Relaxed point defects in Zr3SnO8 (P-43m)

Each is one defect in a periodic cell, named by the atoms that it adds and removes. Nearby atoms may have rearranged, and its site needn't be the most stable one. Unless it was free, the lattice is the bulk crystal's, which may come from another functional.

O in place of one Zr atom (O65Sn8Zr23, charge -1, atomic moments summing to 0.9 μB), loosely relaxed in r2SCAN:
96
Lattice="10.257 0 0 0 10.257 0 0 0 10.257" pbc="T T T"
Sn 10.211 0.105 0.046
Zr 2.529 2.453 0.011
Sn 5.035 5.011 0.109
Sn 10.169 5.148 0.092
Zr 2.545 7.68 0.054
O 8.618 4.144 0.837
O 6.215 1.212 1.048
O 6.283 6.318 1.031
O 1.337 1.028 1.084
O 3.477 4.103 1.055
O 9.166 9.043 1.082
O 8.73 1.34 1.245
O 1.199 6.195 1.179
O 3.979 9.173 1.185
O 8.834 6.604 1.419
O 6.599 8.835 1.404
O 6.217 3.811 1.469
O 3.622 1.548 1.599
O 3.701 6.663 1.576
O 1.525 8.705 1.587
O 0.907 3.671 1.833
Zr 7.601 5.209 2.401
Zr 7.761 0.041 2.506
Zr 2.491 0.044 2.619
Zr 5.132 2.447 2.559
O 0.023 2.904 2.553
Zr 0.001 7.699 2.566
Zr 5.127 7.804 2.57
Zr 2.664 5.214 2.721
O 9.421 3.684 3.273
O 6.621 1.536 3.538
O 8.734 8.705 3.549
O 4.084 3.852 3.622
O 6.556 6.654 3.556
O 1.423 6.598 3.71
O 3.661 8.855 3.733
O 1.514 1.334 3.886
O 9.06 6.187 3.949
O 8.914 1.033 4.041
O 6.278 9.167 3.952
O 4.035 1.237 4.089
O 6.8 4.097 4.061
O 3.977 6.336 4.106
O 1.09 9.037 4.054
O 1.669 4.142 4.294
Sn 5.229 5.009 5.006
Sn 0.103 5.137 5.026
Sn 0.038 0.104 5.077
Zr 7.718 2.446 5.121
Zr 7.709 7.675 5.078
Sn 5.093 10.197 5.146
Zr 2.56 2.494 5.245
Zr 2.558 7.696 5.195
O 9.187 3.872 5.999
O 6.33 1.133 6.144
O 6.233 6.249 6.191
O 9.16 9.096 6.176
O 4.045 3.973 6.254
O 1.115 6.261 6.308
O 3.989 9.077 6.326
O 1.164 1.13 6.351
O 8.827 1.426 6.596
O 6.618 3.616 6.6
O 8.77 6.581 6.567
O 6.599 8.758 6.553
O 3.691 1.412 6.715
O 3.597 6.611 6.708
O 1.507 8.758 6.697
O 1.523 3.615 6.802
Zr 7.665 5.141 7.628
Zr 7.709 10.22 7.616
Zr 10.251 2.549 7.692
Zr 5.126 2.609 7.689
Zr 5.128 7.641 7.691
Zr 10.254 7.669 7.691
Zr 2.586 5.139 7.756
Zr 2.542 10.221 7.777
O 8.724 3.615 8.581
O 6.558 1.416 8.677
O 6.655 6.61 8.684
O 8.753 8.762 8.696
O 1.421 1.431 8.79
O 3.636 3.619 8.775
O 1.481 6.579 8.821
O 3.665 8.767 8.841
O 9.086 1.133 9.035
O 6.21 3.983 9.111
O 9.136 6.26 9.075
O 6.272 9.078 9.064
O 3.917 1.14 9.248
O 4.019 6.256 9.198
O 1.1 9.098 9.215
O 1.074 3.88 9.372
Zr 7.681 2.506 10.155
Zr 7.7 7.699 10.191
Sn 5.152 10.194 10.23

O in place of one Zr atom (O65Sn8Zr23, charge -3, atomic moments summing to 0.8 μB), loosely relaxed in r2SCAN:
96
Lattice="10.257 0 0 0 10.257 0 0 0 10.257" pbc="T T T"
Sn 10.225 0.115 0.047
Zr 7.627 2.639 0.037
Sn 4.976 5.134 0.016
Zr 2.542 2.514 0.13
Sn 0.008 5.025 0.093
O 8.628 1.163 1.005
O 0.988 6.473 1.007
O 1.301 1.059 1.139
O 8.892 4.047 1.073
O 6.196 6.262 1.104
O 4.056 9.046 1.13
O 9.227 8.971 1.081
O 6.131 1.138 1.206
O 1.484 3.919 1.194
O 4.051 3.88 1.228
O 3.603 6.508 1.409
O 6.639 8.769 1.384
O 6.575 3.618 1.535
O 1.577 8.776 1.529
O 3.638 1.458 1.559
O 8.689 6.602 1.559
Zr 7.688 10.213 2.402
Zr 7.659 5.085 2.521
Zr 5.118 7.642 2.544
Zr 0.021 7.69 2.516
Zr 5.175 2.491 2.634
Zr 2.56 4.968 2.596
Zr 2.598 10.236 2.565
O 9.71 1.536 3.014
O 1.547 6.493 3.544
O 6.937 1.5 3.621
O 6.666 6.624 3.633
O 3.634 8.701 3.642
O 3.654 3.563 3.674
O 8.797 9.05 3.663
O 8.7 4.049 3.914
O 4.051 6.221 3.946
O 6.228 9.097 3.876
O 4.24 1.122 3.999
O 6.162 3.945 4.01
O 1.3 3.952 4.037
O 1.083 8.848 4.001
O 1.698 1.035 4.054
O 9.262 6.578 4.098
O 9.448 1.535 4.322
Sn 10.233 5.06 4.98
Zr 2.571 2.538 5.125
Zr 2.541 7.602 5.072
Zr 7.743 7.757 5.082
Zr 7.678 2.722 5.17
Sn 5.134 5.143 5.204
Sn 0.197 10.158 5.157
Sn 5.212 10.164 5.203
O 1.089 6.225 6.199
O 6.257 6.372 6.247
O 6.176 1.252 6.29
O 4.012 3.965 6.322
O 3.962 9.08 6.273
O 9.12 9.182 6.26
O 9.189 4.093 6.396
O 1.009 1.092 6.507
O 6.567 8.891 6.501
O 8.638 1.589 6.569
O 1.529 3.579 6.575
O 6.586 3.768 6.635
O 3.639 6.558 6.551
O 1.466 8.782 6.572
O 3.586 1.47 6.675
O 8.703 6.7 6.667
Zr 7.726 0.062 7.664
Zr 5.086 2.579 7.737
Zr 10.231 2.584 7.682
Zr 2.486 5.096 7.662
Zr 7.726 5.165 7.737
Zr 5.097 7.705 7.677
Zr 10.24 7.698 7.698
Zr 2.503 0.047 7.755
O 6.616 6.629 8.747
O 1.528 6.682 8.681
O 8.708 8.728 8.733
O 9.258 1.025 8.831
O 6.603 1.473 8.807
O 8.661 3.582 8.781
O 3.574 3.697 8.849
O 3.618 8.816 8.781
O 1.518 1.568 8.864
O 0.971 4.104 8.898
O 4.001 6.325 9.049
O 6.237 9.109 9.032
O 6.166 4.012 9.146
O 1.085 9.158 9.145
O 4.007 1.166 9.151
O 9.143 6.224 9.163
Zr 7.735 7.631 10.222
Sn 5.144 10.218 10.224
Zr 2.513 7.703 10.251

O in place of one Zr atom (O65Sn8Zr23, charge -5, atomic moments summing to 0.9 μB), relaxed in r2SCAN:
96
Lattice="10.257 0 0 0 10.257 0 0 0 10.257" pbc="T T T"
Zr 7.686 2.58 0.047
Sn 0.135 5.092 0.041
Sn 4.995 5.132 0.045
Sn 0.08 0.168 0.066
Zr 2.691 2.43 0.072
Sn 5.093 10.173 0.099
O 4.344 3.481 0.914
O 8.958 4.08 0.918
O 1.7 3.962 1.036
O 1.051 6.577 0.961
O 4.16 8.667 0.99
O 6.317 1.138 1.082
O 6.267 6.219 1.122
O 9.233 9.094 1.062
O 1.37 1.165 1.169
O 8.858 1.334 1.206
O 3.645 6.225 1.423
O 3.791 1.09 1.47
O 8.681 6.757 1.529
O 6.64 8.774 1.537
O 1.579 8.854 1.541
O 6.772 3.537 1.76
Zr 7.832 0.064 2.399
Zr 7.964 5.097 2.496
Zr 10.247 7.737 2.54
Zr 5.138 2.443 2.558
Zr 2.297 5.064 2.643
O 10.217 5.06 2.629
Zr 5.113 7.525 2.559
Zr 2.427 0.055 2.722
O 3.511 3.502 3.346
O 1.526 6.721 3.566
O 3.577 8.733 3.563
O 8.656 8.844 3.568
O 6.471 1.087 3.661
O 6.597 6.234 3.702
O 1.411 1.327 3.933
O 3.952 1.108 4.043
O 8.894 1.164 3.963
O 3.97 6.203 3.998
O 1.008 9.077 4.047
O 9.206 6.559 4.133
O 6.07 8.665 4.122
O 5.908 3.472 4.211
O 8.501 3.976 4.155
O 1.463 4.113 4.331
Sn 10.14 5.045 5.024
Sn 10.192 0.168 5.054
Zr 7.555 2.411 5.057
Zr 2.611 2.56 5.095
Sn 5.256 5.128 5.072
Zr 2.533 7.674 5.143
Zr 7.705 7.703 5.142
Sn 5.174 10.165 5.051
O 4.032 4.031 6.207
O 1.089 6.223 6.18
O 3.953 9.134 6.213
O 9.111 9.153 6.185
O 6.19 1.109 6.277
O 6.25 6.296 6.301
O 1.034 1.02 6.46
O 8.722 1.531 6.536
O 9.33 4.141 6.574
O 3.625 6.64 6.6
O 6.604 8.815 6.635
O 3.624 1.507 6.67
O 1.613 3.463 6.668
O 6.671 3.659 6.652
O 8.709 6.66 6.688
O 1.507 8.716 6.661
Zr 2.518 5.074 7.596
Zr 2.544 0.019 7.685
Zr 7.718 0.028 7.697
Zr 0.008 2.575 7.694
Zr 5.138 2.586 7.704
Zr 5.119 7.69 7.683
Zr 10.253 7.672 7.679
Zr 7.741 5.093 7.769
O 6.669 1.538 8.726
O 3.615 3.669 8.74
O 1.517 6.624 8.681
O 8.744 8.727 8.707
O 3.642 8.808 8.726
O 8.689 3.526 8.778
O 6.618 6.659 8.769
O 9.223 1.041 8.938
O 1.542 1.499 8.863
O 0.998 4.089 8.859
O 4.08 1.116 9.125
O 3.995 6.305 9.077
O 6.289 9.164 9.146
O 6.249 4.051 9.184
O 9.144 6.23 9.183
O 1.134 9.134 9.184
Zr 2.538 7.698 10.228
Zr 7.696 7.702 10.226

O in place of one Sn atom (O65Sn7Zr24, charge +2, atomic moments summing to 1.7 μB), loosely relaxed in r2SCAN:
96
Lattice="10.257 0 0 0 10.257 0 0 0 10.257" pbc="T T T"
Sn 10.242 5.052 0.013
Zr 7.686 7.685 -0.001
Sn 5.13 10.237 0.023
Zr 7.647 2.604 0.119
Zr 2.553 7.698 0.066
O 1.051 1.003 0.562
O 3.954 3.99 1.103
O 6.198 1.166 1.193
O 9.043 4.038 1.211
O 1.118 6.216 1.155
O 6.243 6.272 1.177
O 3.992 9.094 1.161
O 9.039 9.067 1.217
O 3.53 1.453 1.439
O 1.396 3.552 1.402
O 8.731 1.502 1.523
O 6.545 3.667 1.524
O 3.625 6.592 1.487
O 8.739 6.647 1.516
O 1.477 8.733 1.523
O 6.595 8.799 1.474
Zr 2.519 5.111 2.547
Zr 7.671 0.017 2.584
Zr 5.077 2.544 2.578
Zr 10.135 2.603 2.607
Zr 7.65 5.151 2.605
Zr 5.12 7.678 2.574
Zr 10.255 7.686 2.568
Zr 2.573 10.159 2.574
O 1.408 1.432 3.411
O 3.589 3.621 3.591
O 6.544 1.457 3.71
O 8.732 3.667 3.709
O 1.439 6.565 3.678
O 6.555 6.591 3.7
O 3.646 8.75 3.666
O 8.781 8.799 3.661
O 3.932 1.115 3.974
O 1.096 3.956 3.965
O 6.228 3.955 4.027
O 3.937 6.239 3.98
O 9.078 6.272 4.012
O 1.152 9.084 4.033
O 6.26 9.102 3.994
O 9.062 1.167 4.056
Sn 5.141 0.032 5.113
Zr 2.553 2.556 5.065
Sn 0.011 5.149 5.122
Sn 5.117 5.154 5.137
Zr 2.537 7.682 5.137
Zr 7.681 7.678 5.135
Sn 10.231 10.236 5.124
Zr 7.677 2.543 5.177
O 1.174 1.18 6.125
O 6.28 1.114 6.323
O 4 3.974 6.254
O 9.151 3.99 6.3
O 6.274 6.239 6.318
O 1.132 6.282 6.296
O 3.991 9.136 6.262
O 9.093 9.094 6.263
O 1.505 3.693 6.547
O 3.692 1.494 6.562
O 3.653 6.631 6.601
O 8.767 6.592 6.631
O 6.588 8.75 6.609
O 8.815 1.453 6.725
O 6.663 3.62 6.666
O 1.461 8.803 6.663
Zr 0.047 2.647 7.599
Zr 2.654 10.254 7.6
Zr 5.188 2.556 7.701
Zr 7.707 5.111 7.736
Zr 2.569 5.187 7.685
Zr 5.117 7.682 7.717
Zr 10.188 7.698 7.702
Zr 7.68 10.158 7.681
O 1.725 1.69 8.529
O 3.706 3.693 8.749
O 6.843 1.431 8.848
O 6.576 6.565 8.816
O 1.463 6.786 8.792
O 8.732 8.733 8.778
O 3.591 8.804 8.793
O 8.852 3.551 8.858
O 4.129 1.18 9.08
O 1.201 4.099 9.053
O 9.099 6.215 9.137
O 3.958 6.281 9.122
O 6.221 9.082 9.103
O 1.128 9.436 9.129
O 9.696 1.003 9.204
O 6.288 3.956 9.159
O 0.213 0.219 10.043
Zr 2.655 2.647 10.207
Sn 5.133 5.15 10.245

O in place of one Sn atom (O65Sn7Zr24, charge -2), loosely relaxed in r2SCAN:
96
Lattice="10.257 0 0 0 10.257 0 0 0 10.257" pbc="T T T"
O 10.253 0.564 0.004
Sn 10.254 5.09 -0.001
Sn 5.128 5.154 0.001
Zr 7.689 2.565 0.074
Zr 7.785 7.765 0.058
O 0.834 1.406 0.836
O 6.153 1.179 1.14
O 3.993 3.949 1.092
O 1.108 6.31 1.101
O 3.939 9.102 1.135
O 9.102 3.962 1.153
O 6.259 6.293 1.154
O 8.979 9.002 1.273
O 3.487 1.456 1.455
O 1.458 3.692 1.463
O 6.578 3.669 1.524
O 8.776 6.514 1.479
O 3.64 6.576 1.464
O 1.467 8.785 1.458
O 6.488 8.828 1.463
O 8.586 1.542 1.669
Zr 5.083 2.53 2.549
Zr 2.529 5.133 2.529
Zr 5.098 7.66 2.55
Zr 10.196 7.765 2.469
Zr 2.546 10.165 2.543
Zr 10.182 2.565 2.565
Zr 7.673 5.116 2.582
Zr 7.691 10.193 2.564
O 1.455 1.454 3.494
O 3.604 3.633 3.606
O 1.472 6.578 3.635
O 3.622 8.748 3.625
O 6.546 1.438 3.708
O 8.731 3.669 3.677
O 6.593 6.583 3.66
O 8.791 8.827 3.763
O 3.949 1.103 3.946
O 1.127 9.102 3.923
O 6.235 3.934 4.021
O 1.092 3.952 3.996
O 3.985 6.253 3.982
O 9.099 6.292 3.995
O 6.235 9.067 4.019
O 9.115 1.179 4.103
Sn 5.128 0.037 5.126
Zr 2.548 2.533 5.087
Sn 5.128 5.125 5.124
Sn 10.251 5.155 5.129
Zr 2.552 7.657 5.096
Sn 0.004 10.186 5.128
Zr 7.707 2.528 5.172
Zr 7.704 7.66 5.155
O 1.144 1.175 6.16
O 4.017 3.947 6.238
O 4.013 9.079 6.24
O 6.309 1.101 6.305
O 9.162 3.947 6.261
O 1.16 6.286 6.256
O 6.273 6.251 6.267
O 9.117 9.101 6.314
O 3.711 1.446 6.544
O 1.455 8.829 6.474
O 1.526 3.664 6.582
O 3.661 6.592 6.593
O 8.792 6.574 6.613
O 6.628 8.745 6.632
O 6.649 3.631 6.652
O 8.801 1.454 6.771
Zr 5.169 2.531 7.707
Zr 0.074 2.565 7.693
Zr 2.585 5.114 7.669
Zr 7.726 5.132 7.725
Zr 5.157 7.656 7.702
Zr 2.559 10.191 7.696
Zr 7.709 10.163 7.706
Zr 0.064 7.764 7.779
O 1.665 1.542 8.59
O 3.674 3.664 8.73
O 6.762 1.452 8.801
O 8.794 3.692 8.797
O 1.484 6.521 8.77
O 6.618 6.576 8.781
O 3.779 8.827 8.798
O 8.795 8.784 8.786
O 1.285 9.007 8.969
O 4.095 1.174 9.111
O 1.153 3.966 9.104
O 3.997 6.285 9.095
O 9.151 6.311 9.147
O 6.331 9.1 9.127
O 6.26 3.95 9.162
O 9.422 1.41 9.425
Zr 2.562 2.565 10.182
Zr 2.475 7.765 10.19
Sn 5.128 10.186 10.251

O in place of one Sn atom (O65Sn7Zr24, charge -4), loosely relaxed in r2SCAN:
96
Lattice="10.257 0 0 0 10.257 0 0 0 10.257" pbc="T T T"
Zr 2.436 2.443 0.005
Sn 5.127 5.131 0.001
O 9.146 9.235 0.377
O 3.988 3.996 1.15
O 9.118 4.08 1.107
O 6.285 6.28 1.12
O 4.053 9.125 1.105
O 6.28 1.12 1.187
O 1.21 1.208 1.178
O 1.118 6.282 1.198
O 3.722 1.479 1.436
O 1.472 3.724 1.436
O 8.687 1.636 1.504
O 6.6 3.671 1.453
O 3.671 6.606 1.458
O 8.78 6.736 1.506
O 1.62 8.688 1.515
O 6.7 8.779 1.505
O 9.418 9.428 1.801
Zr 2.492 0.044 2.459
Zr 0.031 2.507 2.46
Zr 5.138 2.594 2.537
Zr 2.587 5.144 2.538
Zr 7.733 5.167 2.532
Zr 5.16 7.734 2.535
Zr 7.693 0.067 2.55
Zr 0.062 7.696 2.58
O 8.77 3.672 3.625
O 6.668 6.672 3.634
O 3.685 8.782 3.635
O 1.459 1.475 3.67
O 6.586 1.546 3.68
O 3.652 3.658 3.655
O 1.547 6.599 3.691
O 9.123 1.184 3.939
O 9.182 6.247 3.947
O 8.832 8.812 3.898
O 1.189 9.14 3.948
O 3.974 1.151 3.969
O 1.141 3.988 3.964
O 6.276 4.057 3.95
O 4.05 6.281 3.956
O 6.268 9.187 3.951
Sn 5.106 0.012 5.126
Zr 2.524 2.531 5.129
Zr 7.705 2.601 5.09
Sn 0.013 5.109 5.144
Sn 5.108 5.11 5.13
Zr 2.603 7.717 5.098
Sn 10.204 10.215 5.06
Zr 7.702 7.704 5.17
O 1.083 1.097 6.242
O 6.228 1.135 6.306
O 3.968 3.972 6.26
O 9.094 3.978 6.255
O 1.13 6.248 6.311
O 6.244 6.248 6.26
O 3.983 9.104 6.26
O 9.17 9.17 6.373
O 8.74 1.47 6.497
O 1.474 8.752 6.508
O 3.609 1.469 6.591
O 1.459 3.631 6.582
O 6.576 3.643 6.585
O 3.639 6.582 6.589
O 8.769 6.58 6.568
O 6.582 8.769 6.569
Zr 10.177 2.449 7.739
Zr 5.07 2.545 7.682
Zr 2.542 5.077 7.687
Zr 7.682 5.142 7.675
Zr 5.138 7.69 7.678
Zr 2.448 10.188 7.739
Zr 7.758 0.039 7.751
Zr 0.036 7.767 7.755
O 8.615 8.625 8.567
O 1.476 1.479 8.695
O 6.581 6.587 8.741
O 3.611 3.619 8.761
O 8.75 3.7 8.755
O 3.689 8.761 8.756
O 6.461 1.445 8.853
O 1.44 6.46 8.86
O 8.995 1.212 8.987
O 1.198 8.994 9.002
O 3.894 1.096 9.105
O 1.085 3.894 9.104
O 6.234 3.986 9.084
O 3.982 6.246 9.09
O 9.1 6.264 9.124
O 6.252 9.106 9.118
Sn 5.146 0.058 10.222
Zr 7.747 2.531 10.193
Sn 0.061 5.157 10.219
Zr 7.721 7.73 10.207
Zr 2.522 7.758 10.2

O in place of one Sn atom (O65Sn7Zr24, charge -6, atomic moments summing to 1.7 μB), loosely relaxed in r2SCAN:
96
Lattice="10.257 0 0 0 10.257 0 0 0 10.257" pbc="T T T"
Zr 2.522 2.523 0.005
Zr 7.764 2.484 0.001
Zr 7.72 7.753 0.035
Sn 5.131 10.247 0.009
O 8.669 6.277 1.12
O 6.226 1.178 1.159
O 1.566 3.915 1.191
O 4.108 3.968 1.2
O 6.125 6.325 1.231
O 4 9.107 1.169
O 9.274 3.844 1.272
O 0.972 6.366 1.282
O 1.237 1.38 1.379
O 3.698 1.444 1.411
O 6.684 3.688 1.408
O 1.538 8.835 1.419
O 6.506 8.857 1.399
O 8.693 1.405 1.462
O 3.541 6.607 1.463
O 8.952 8.814 1.455
Zr 2.507 0.022 2.494
Zr 0.037 2.51 2.528
Zr 10.25 7.732 2.529
Zr 7.727 10.227 2.519
Zr 5.177 2.571 2.554
Zr 2.539 5.114 2.567
Zr 7.706 5.143 2.565
Zr 5.048 7.692 2.572
O 6.68 1.454 3.68
O 3.666 3.681 3.688
O 1.191 3.752 3.745
O 9.043 6.52 3.703
O 6.571 6.568 3.715
O 3.55 8.803 3.676
O 8.704 3.795 3.777
O 1.544 6.481 3.779
O 1.561 1.202 3.906
O 4.103 1.187 3.909
O 9.269 1.309 3.919
O 6.202 3.967 3.918
O 0.98 8.983 3.879
O 6.133 9.066 3.927
O 4.042 6.293 3.961
O 8.68 9.103 3.984
Sn 5.121 0.016 5.129
Zr 2.535 2.572 5.116
Zr 7.724 2.567 5.136
Sn 5.137 5.12 5.136
Sn 10.251 5.131 5.128
Zr 2.544 7.676 5.148
Zr 7.7 7.69 5.116
Sn 10.252 10.255 5.135
O 6.166 1.193 6.315
O 4.041 3.949 6.305
O 6.207 6.298 6.327
O 4.114 9.047 6.31
O 1.567 9.053 6.336
O 8.699 1.245 6.389
O 0.99 1.275 6.365
O 8.708 6.496 6.446
O 9.274 9.024 6.436
O 3.591 1.427 6.548
O 6.582 3.701 6.528
O 1.539 3.775 6.474
O 9.068 3.777 6.512
O 1.194 6.501 6.51
O 3.672 6.562 6.575
O 6.69 8.808 6.578
Zr 10.215 2.511 7.744
Zr 5.096 2.56 7.687
Zr 2.532 5.134 7.695
Zr 7.734 5.117 7.686
Zr 0.041 7.732 7.744
Zr 5.179 7.688 7.7
Zr 2.519 10.246 7.742
Zr 7.765 10.253 7.763
O 6.593 1.45 8.813
O 1.622 1.505 8.755
O 3.585 3.68 8.815
O 6.681 6.571 8.839
O 3.699 8.825 8.828
O 9.064 1.328 8.917
O 9.281 6.314 8.907
O 8.693 8.785 8.855
O 1.236 8.895 8.869
O 0.99 3.908 8.969
O 8.694 3.868 9.047
O 6.159 3.953 9.017
O 4.058 1.158 9.076
O 4.103 6.318 9.074
O 1.564 6.367 9.056
O 6.228 9.107 9.073
O 0.075 0.056 10.2
Sn 5.159 5.126 10.244
Zr 2.511 7.758 10.24
Sn 10.238 5.119 10.255

O in place of one Sn atom (O65Sn7Zr24, charge +3, atomic moments summing to 0.8 μB), loosely relaxed in r2SCAN:
96
Lattice="10.257 0 0 0 10.257 0 0 0 10.257" pbc="T T T"
Sn 5.115 5.135 0.001
Sn 10.23 5.062 0.004
Sn 5.123 10.234 0.026
Zr 7.629 2.611 0.114
Zr 2.561 7.669 0.065
O 1.048 0.959 0.526
O 3.941 3.971 1.117
O 6.181 1.17 1.192
O 9.035 4.046 1.209
O 1.121 6.177 1.17
O 6.241 6.271 1.173
O 4.001 9.072 1.163
O 9.041 9.062 1.211
O 1.39 3.496 1.437
O 3.508 1.429 1.455
O 8.719 1.503 1.5
O 6.537 3.672 1.524
O 3.63 6.576 1.49
O 8.74 6.647 1.508
O 1.485 8.701 1.513
O 6.597 8.8 1.473
Zr 2.627 10.09 2.55
Zr 7.682 0.004 2.577
Zr 5.084 2.539 2.596
Zr 10.064 2.661 2.583
Zr 2.511 5.115 2.57
Zr 7.632 5.16 2.601
Zr 5.126 7.659 2.573
Zr 10.237 7.692 2.57
O 1.479 1.503 3.291
O 3.581 3.612 3.598
O 6.601 1.451 3.708
O 8.7 3.694 3.709
O 1.432 6.624 3.691
O 6.54 6.575 3.709
O 3.666 8.724 3.672
O 8.792 8.813 3.684
O 3.955 1.112 3.983
O 9.183 1.201 4.023
O 6.205 3.932 4.031
O 1.089 3.982 3.976
O 3.916 6.22 3.986
O 9.072 6.285 4.003
O 6.268 9.093 3.99
O 1.179 9.215 4.006
Sn 5.155 0.018 5.123
Zr 2.619 2.618 5.144
Sn 0 5.17 5.134
Sn 5.122 5.16 5.131
Zr 7.671 7.67 5.14
Zr 7.687 2.548 5.184
Zr 2.536 7.696 5.157
Sn 10.209 10.228 5.2
O 1.219 1.228 6.045
O 6.302 1.115 6.318
O 4.002 3.976 6.253
O 9.151 3.978 6.293
O 6.266 6.235 6.324
O 1.129 6.305 6.302
O 3.977 9.135 6.262
O 9.062 9.062 6.276
O 3.727 1.497 6.585
O 1.509 3.728 6.578
O 3.644 6.637 6.606
O 8.765 6.573 6.622
O 1.417 8.844 6.647
O 6.567 8.751 6.606
O 8.856 1.408 6.695
O 6.668 3.617 6.663
Zr 2.659 0.006 7.602
Zr 0.051 2.654 7.602
Zr 5.202 2.557 7.715
Zr 7.698 5.114 7.734
Zr 2.565 5.203 7.709
Zr 5.11 7.68 7.722
Zr 10.171 7.682 7.704
Zr 7.665 10.147 7.685
O 1.71 1.682 8.507
O 6.834 1.435 8.84
O 3.715 3.702 8.752
O 6.569 6.567 8.811
O 1.45 6.777 8.801
O 8.716 8.719 8.773
O 3.576 8.811 8.8
O 8.859 3.543 8.86
O 4.112 1.192 9.103
O 1.214 4.083 9.091
O 9.091 6.212 9.129
O 3.958 6.286 9.13
O 6.211 9.089 9.102
O 1.101 9.439 9.123
O 9.694 0.964 9.175
O 6.292 3.964 9.161
O 0.221 0.189 10
Zr 2.647 2.635 10.19
Zr 7.672 7.679 10.25

O in place of one Sn atom (O65Sn7Zr24, charge +1, atomic moments summing to 0.9 μB), loosely relaxed in r2SCAN:
96
Lattice="10.257 0 0 0 10.257 0 0 0 10.257" pbc="T T T"
Sn 10.254 5.022 0.001
Zr 2.545 7.704 0.008
Sn 5.133 10.229 0
Zr 7.647 2.613 0.111
O 0.816 1.098 0.773
O 3.951 3.975 1.083
O 1.109 6.237 1.117
O 3.987 9.096 1.14
O 6.15 1.176 1.194
O 9.038 4.053 1.217
O 6.25 6.281 1.164
O 9.024 9.105 1.23
O 3.463 1.452 1.41
O 1.386 3.595 1.386
O 6.541 3.676 1.53
O 3.63 6.583 1.457
O 8.736 6.67 1.52
O 1.475 8.742 1.478
O 6.591 8.812 1.473
O 8.629 1.564 1.625
Zr 2.518 5.111 2.52
Zr 0.013 7.697 2.545
Zr 2.555 10.167 2.547
Zr 7.636 0.026 2.619
Zr 5.058 2.552 2.565
Zr 10.143 2.613 2.608
Zr 7.652 5.157 2.603
Zr 5.113 7.682 2.551
O 1.401 1.438 3.455
O 3.572 3.617 3.574
O 1.455 6.576 3.642
O 3.633 8.748 3.632
O 6.523 1.479 3.731
O 8.726 3.676 3.713
O 6.563 6.611 3.692
O 8.782 8.812 3.664
O 3.927 1.102 3.932
O 3.951 6.236 3.945
O 1.082 3.965 3.953
O 6.225 3.966 4.031
O 9.091 6.281 4.006
O 1.146 9.09 3.989
O 6.247 9.12 4.007
O 9.06 1.176 4.103
Sn 5.13 0.066 5.125
Zr 2.565 2.555 5.061
Sn 0.005 5.147 5.126
Sn 5.123 5.181 5.131
Zr 2.553 7.681 5.114
Zr 7.703 7.682 5.142
Sn 10.253 10.228 5.121
Zr 7.69 2.55 5.196
O 1.19 1.172 6.142
O 4.03 3.956 6.225
O 4.009 9.12 6.244
O 6.322 1.103 6.327
O 9.17 3.975 6.303
O 6.31 6.235 6.303
O 1.163 6.28 6.26
O 9.115 9.095 6.268
O 3.728 1.473 6.525
O 1.524 3.678 6.541
O 3.697 6.605 6.559
O 8.797 6.583 6.625
O 6.622 8.747 6.622
O 1.481 8.806 6.594
O 6.681 3.617 6.683
O 8.844 1.451 6.792
Zr 2.621 0.02 7.635
Zr 0.111 2.606 7.648
Zr 5.193 2.553 7.689
Zr 7.736 5.111 7.738
Zr 2.6 5.16 7.653
Zr 5.141 7.682 7.702
Zr 10.246 7.703 7.71
Zr 7.707 10.166 7.699
O 1.648 1.577 8.605
O 3.714 3.679 8.729
O 1.512 6.663 8.743
O 6.61 6.574 8.799
O 8.776 8.741 8.78
O 3.661 8.805 8.774
O 6.798 1.436 8.854
O 8.867 3.594 8.868
O 1.214 4.051 9.041
O 1.225 9.103 9.029
O 4.111 1.173 9.064
O 9.138 6.236 9.147
O 3.994 6.28 9.092
O 6.266 9.089 9.109
O 6.301 3.964 9.173
O 9.482 1.097 9.438
Zr 2.606 2.605 10.143
O 0.01 0.34 10.244
Zr 7.709 7.696 10.242
Sn 5.13 5.148 10.25
